Relaxed structures: Pnma Nb2C(011) on Pm-3m NiAl(110)

2 cells of Nb2C(011) on 11 of NiAl(110), with [01-1] along [2-2-3]; the film is strained by +1.6% and −2.4% in the plane and +0.4% along its normal. The learned potential PET-MAD placed the film on the substrate, for up to three pairs of terminations. DFT then relaxed up to 6 Å on each side of the interface, with the rest of the substrate held and the rest of the film rigid, and the same atoms of each slab alone.

The interface (66 Al, 40 C, 80 Nb and 66 Ni atoms), relaxed in r2SCAN+rVV10:
252
Lattice="-8.5717 8.0815 0 -11.429 -4.0408 0 0 0 38.4" pbc="T T F"
Al -15.715 0.003 7.083
Al -12.858 0.003 7.083
Al -10.001 0.003 7.083
Al -7.144 0.003 7.083
Al -4.286 0.003 7.083
Al -1.429 0.003 7.083
Al -18.573 4.044 7.083
Al -15.715 4.044 7.083
Al -12.858 4.044 7.083
Al -10.001 4.044 7.083
Al -7.144 4.044 7.083
Ni -11.429 -2.018 7.221
Ni -8.572 -2.018 7.221
Ni -5.714 -2.018 7.221
Ni -17.143 2.023 7.221
Ni -14.286 2.023 7.221
Ni -11.429 2.023 7.221
Ni -8.572 2.023 7.221
Ni -5.715 2.023 7.221
Ni -2.857 2.023 7.221
Ni -11.429 6.063 7.221
Ni -8.572 6.063 7.221
Al -12.858 -2.02 9.143
Al -10.001 -2.02 9.143
Al -7.144 -2.02 9.143
Al -15.716 2.02 9.143
Al -12.858 2.02 9.143
Al -10.001 2.02 9.143
Al -7.144 2.02 9.143
Al -4.287 2.02 9.143
Al -12.858 6.061 9.143
Al -10.001 6.061 9.143
Al -7.144 6.061 9.143
Ni -14.287 0 9.197
Ni -11.43 0 9.197
Ni -8.573 0 9.197
Ni -5.715 0 9.197
Ni -2.858 0 9.197
Ni -0.001 0 9.197
Ni -17.144 4.04 9.197
Ni -14.287 4.04 9.197
Ni -11.43 4.04 9.197
Ni -8.573 4.04 9.197
Ni -5.715 4.04 9.197
Ni -11.429 -2.021 11.166
Ni -8.571 -2.021 11.166
Ni -5.714 -2.021 11.166
Al -12.858 0 11.175
Al -10.001 0 11.175
Al -7.144 0 11.175
Al -4.286 0 11.175
Al -1.429 0 11.175
Ni -17.143 2.02 11.166
Ni -14.286 2.02 11.166
Ni -11.429 2.02 11.166
Ni -8.572 2.02 11.166
Ni -5.714 2.02 11.166
Ni -2.857 2.02 11.166
Al -18.573 4.041 11.175
Al -15.715 4.041 11.175
Al -12.858 4.041 11.175
Al -10.001 4.041 11.175
Al -7.144 4.041 11.175
Al -4.286 4.041 11.175
Ni -11.429 6.061 11.166
Ni -8.572 6.061 11.166
Al -9.892 -2.041 13.127
Ni -2.962 0.018 13.134
Al -4.376 2.028 13.139
Al -12.848 -2.024 13.167
Al -7.131 -2.037 13.246
Ni -11.345 -0.051 13.173
Ni -14.299 -0.024 13.177
Ni -8.546 -0.001 13.233
Ni -5.775 -0.01 13.219
Al -15.685 2.001 13.202
Al -12.813 2.013 13.191
Al -9.986 2.019 13.244
Al -7.188 2.033 13.219
Ni -19.956 4.017 13.173
Ni -17.082 3.992 13.178
Ni -14.28 4.023 13.228
Ni -11.425 4.022 13.207
Ni -8.592 4.068 13.217
Ni -5.74 4.053 13.209
Al -12.887 6.049 13.219
Al -10.056 6.056 13.171
Al -7.136 6.051 13.2
Ni -11.203 -2.065 15.004
Al -1.591 -0.028 15.01
Ni -3.038 2.006 15.043
Al -12.761 0.075 15.083
Al -15.696 0.017 15.236
Al -4.344 -0.023 15.233
Ni -17.075 2.008 15.243
Ni -14.206 2.024 15.217
Ni -5.801 2.033 15.238
Al -18.438 4.021 15.153
Al -12.804 4.058 15.231
Al -7.196 4.051 15.225
Ni -8.675 6.098 15.159
Ni -5.735 -2.014 15.32
Al -9.986 0.011 15.309
Al -7.196 0.009 15.299
Ni -11.341 2.05 15.335
Al -15.673 4.046 15.268
Al -10.029 4.075 15.284
Ni -11.51 6.071 15.276
Ni -8.522 -2.02 15.372
Ni -8.589 2.038 15.373
Al -12.794 -1.983 16.572
Ni -0.123 0.056 16.738
Ni -13.99 -0.002 17.105
Al -4.287 2.005 17.11
Al -7.281 6.054 17.064
Ni -5.747 -0.054 17.193
Al -15.481 1.979 17.216
Ni -5.788 4.109 17.187
Ni -14.142 4.194 17.197
Ni -11.441 0.123 17.343
Ni -2.832 0.155 17.258
Al -12.78 2.166 17.289
Ni -17.105 4.017 17.292
Ni -8.652 4.031 17.26
Al -10.128 6.18 17.288
Al -10.112 -2.061 17.389
Ni -8.681 0.003 17.351
Ni -11.386 4.155 17.351
Al -7.112 1.989 17.494
Al -7.145 -2.016 17.575
Al -10.001 2.079 17.752
Al -12.935 6.144 18.146
Nb -12.836 -1.8 19.026
Nb -8.398 7.649 19.024
C -3.434 1.497 19.203
Nb -17.148 2.26 19.199
Nb -4.251 3.585 19.171
C -7.768 5.605 19.248
C -15.117 1.627 19.33
C -10.79 -2.373 19.403
Nb -5.332 0.738 19.608
Nb -14.551 3.638 19.641
Nb -10.299 -0.361 19.799
Nb -9.67 4.87 19.789
Nb -2.57 -0.394 19.919
Nb -13.174 0.942 19.899
Nb -6.969 3.716 19.857
Nb -8.858 -3.007 19.954
C -4.531 -1.127 20.367
C -8.392 -0.979 20.535
C -12.713 2.994 20.497
C -8.874 2.986 20.478
Nb -6.463 -1.723 21.109
Nb -7.967 1.07 21.063
Nb -10.776 2.316 21.115
Nb -12.283 5.044 21.1
Nb -2.978 2.343 21.329
Nb -11.584 -2.895 21.382
Nb -15.873 1.125 21.396
Nb -7.309 6.41 21.375
C -13.884 0.428 21.895
C -2.172 0.377 21.9
C -6.482 4.437 21.902
C -18.189 4.5 21.923
Nb -4.142 -0.287 22.476
Nb -11.935 -0.236 22.498
Nb -13.455 2.491 22.516
Nb -5.614 2.506 22.458
Nb -16.227 3.807 22.481
Nb -8.422 3.763 22.518
Nb -9.91 6.531 22.505
Nb -9.146 -1.522 22.555
C -7.186 -2.206 23.129
C -11.49 1.833 23.134
C -7.565 1.816 23.097
C -11.86 5.861 23.105
Nb -6.737 -0.117 23.765
Nb -9.533 1.151 23.772
Nb -11.037 3.916 23.771
Nb -13.82 5.185 23.769
Nb -14.662 -0.065 23.875
Nb -1.76 1.195 23.876
Nb -18.946 3.99 23.891
Nb -6.046 5.234 23.89
C -12.717 -0.743 24.486
C -17.003 3.297 24.486
C -5.227 3.293 24.496
C -9.512 7.333 24.496
Nb -7.948 -2.719 25.123
Nb -10.761 -1.387 25.132
Nb -12.233 1.322 25.123
Nb -4.38 1.362 25.135
Nb -7.188 2.613 25.118
Nb -15.047 2.653 25.132
Nb -8.665 5.403 25.135
Nb -11.474 6.654 25.118
C -10.276 0.674 25.766
C -6.343 0.685 25.754
C -14.562 4.714 25.766
C -10.629 4.725 25.754
Nb -5.548 -1.272 26.392
Nb -8.325 0.007 26.395
Nb -9.834 2.769 26.392
Nb -12.61 4.048 26.395
Nb -13.454 -1.213 26.484
Nb -0.532 0.056 26.492
Nb -17.74 2.828 26.484
Nb -4.818 4.096 26.492
C -11.504 -1.886 27.119
C -15.79 2.155 27.119
C -4.009 2.153 27.132
C -8.294 6.194 27.132
Nb -9.536 -2.538 27.702
Nb -3.172 0.205 27.697
Nb -13.822 1.503 27.702
Nb -7.458 4.246 27.697
Nb -11.055 0.183 27.766
Nb -5.968 1.485 27.767
Nb -15.341 4.224 27.766
Nb -10.254 5.526 27.767
C -5.114 -0.439 28.348
C -9.4 3.601 28.348
C -9.102 -0.494 28.354
C -13.388 3.546 28.354
Nb -7.099 -1.118 28.954
Nb -8.638 1.599 28.955
Nb -11.384 2.923 28.954
Nb -12.924 5.639 28.955
Nb -12.213 -2.377 29.119
Nb -16.499 1.664 29.119
Nb -3.566 2.922 29.126
Nb -7.852 6.963 29.126
C -10.275 -3.079 29.784
C -14.561 0.962 29.784
C -2.732 0.993 29.785
C -7.018 5.034 29.785
Nb -6.28 3.089 30.238
Nb -10.565 7.13 30.238
Nb -9.768 -1.003 30.308
Nb -4.692 0.265 30.306
Nb -12.592 0.44 30.274
Nb -14.054 3.037 30.308
Nb -8.978 4.305 30.306
Nb -16.878 4.48 30.274
C -8.105 2.448 31.042
C -12.391 6.488 31.042
C -7.855 -1.683 31.051
C -12.141 2.358 31.051
Nb -7.379 0.433 31.313
Nb -11.665 4.474 31.313
Nb -10.112 1.761 31.367
Nb -14.398 5.802 31.367

The strained slab of Pnma Nb2C(011) alone (40 C and 80 Nb atoms), relaxed in r2SCAN+rVV10:
120
Lattice="-8.5717 8.0815 0 -11.429 -4.0408 0 0 0 25.6" pbc="T T F"
Nb -12.883 -1.878 6.514
Nb -17.168 2.163 6.514
Nb -4.164 3.527 6.575
Nb -8.45 7.568 6.575
C -10.851 -2.446 6.867
C -3.455 1.488 6.882
C -15.137 1.595 6.867
C -7.741 5.528 6.882
Nb -8.94 -3.108 7.588
Nb -2.598 -0.358 7.597
Nb -13.226 0.933 7.588
Nb -6.884 3.682 7.597
Nb -10.412 -0.516 7.666
Nb -5.288 0.866 7.702
Nb -14.698 3.525 7.666
Nb -9.574 4.907 7.702
C -4.549 -1.118 8.068
C -8.402 -1.041 8.072
C -8.835 2.923 8.068
C -12.687 2.999 8.072
Nb -6.485 -1.748 8.772
Nb -8.009 1.017 8.772
Nb -10.771 2.292 8.772
Nb -12.294 5.058 8.772
Nb -11.619 -2.991 8.949
Nb -15.904 1.049 8.949
Nb -2.942 2.37 8.94
Nb -7.228 6.411 8.94
C -13.902 0.413 9.555
C -2.166 0.366 9.564
C -6.451 4.407 9.564
C -18.188 4.453 9.555
Nb -9.168 -1.586 10.195
Nb -11.943 -0.253 10.169
Nb -4.109 -0.289 10.19
Nb -13.454 2.455 10.195
Nb -5.61 2.473 10.172
Nb -16.229 3.788 10.169
Nb -8.395 3.752 10.19
Nb -9.896 6.514 10.172
C -7.202 -2.233 10.797
C -11.487 1.808 10.797
C -7.561 1.8 10.78
C -11.847 5.841 10.78
Nb -6.742 -0.144 11.428
Nb -9.533 1.125 11.428
Nb -11.027 3.897 11.428
Nb -13.819 5.165 11.428
Nb -14.67 -0.074 11.525
Nb -1.744 1.193 11.528
Nb -18.956 3.967 11.525
Nb -6.03 5.234 11.528
C -12.72 -0.752 12.156
C -17.006 3.289 12.156
C -5.229 3.284 12.166
C -9.515 7.325 12.166
Nb -7.95 -2.728 12.793
Nb -10.764 -1.396 12.802
Nb -12.236 1.313 12.793
Nb -4.382 1.353 12.805
Nb -15.05 2.645 12.802
Nb -7.19 2.605 12.787
Nb -8.668 5.394 12.805
Nb -11.476 6.645 12.787
C -10.278 0.665 13.436
C -6.345 0.676 13.424
C -14.564 4.706 13.436
C -10.631 4.717 13.424
Nb -5.551 -1.28 14.062
Nb -8.327 -0.002 14.065
Nb -9.837 2.76 14.062
Nb -12.613 4.039 14.065
Nb -13.457 -1.222 14.154
Nb -0.535 0.047 14.162
Nb -17.743 2.819 14.154
Nb -4.821 4.088 14.162
C -11.506 -1.895 14.789
C -15.792 2.146 14.789
C -4.011 2.145 14.802
C -8.297 6.185 14.802
Nb -9.538 -2.546 15.372
Nb -11.058 0.174 15.436
Nb -3.175 0.196 15.367
Nb -13.824 1.494 15.372
Nb -5.971 1.477 15.437
Nb -15.344 4.215 15.436
Nb -7.46 4.237 15.367
Nb -10.257 5.517 15.437
C -9.105 -0.503 16.024
C -5.117 -0.448 16.018
C -13.391 3.538 16.024
C -9.403 3.593 16.018
Nb -7.101 -1.127 16.624
Nb -8.64 1.59 16.625
Nb -11.387 2.914 16.624
Nb -12.926 5.631 16.625
Nb -12.216 -2.386 16.789
Nb -16.502 1.655 16.789
Nb -3.569 2.913 16.796
Nb -7.855 6.954 16.796
C -10.278 -3.088 17.454
C -14.563 0.953 17.454
C -2.734 0.985 17.455
C -7.02 5.025 17.455
Nb -12.594 0.431 17.944
Nb -6.282 3.08 17.908
Nb -16.88 4.472 17.944
Nb -10.568 7.121 17.908
Nb -9.771 -1.012 17.977
Nb -4.695 0.256 17.976
Nb -14.057 3.028 17.977
Nb -8.981 4.297 17.976
C -7.858 -1.691 18.721
C -12.144 2.349 18.721
C -8.108 2.439 18.712
C -12.393 6.48 18.712
Nb -7.382 0.424 18.983
Nb -10.114 1.753 19.037
Nb -11.668 4.465 18.983
Nb -14.4 5.793 19.037
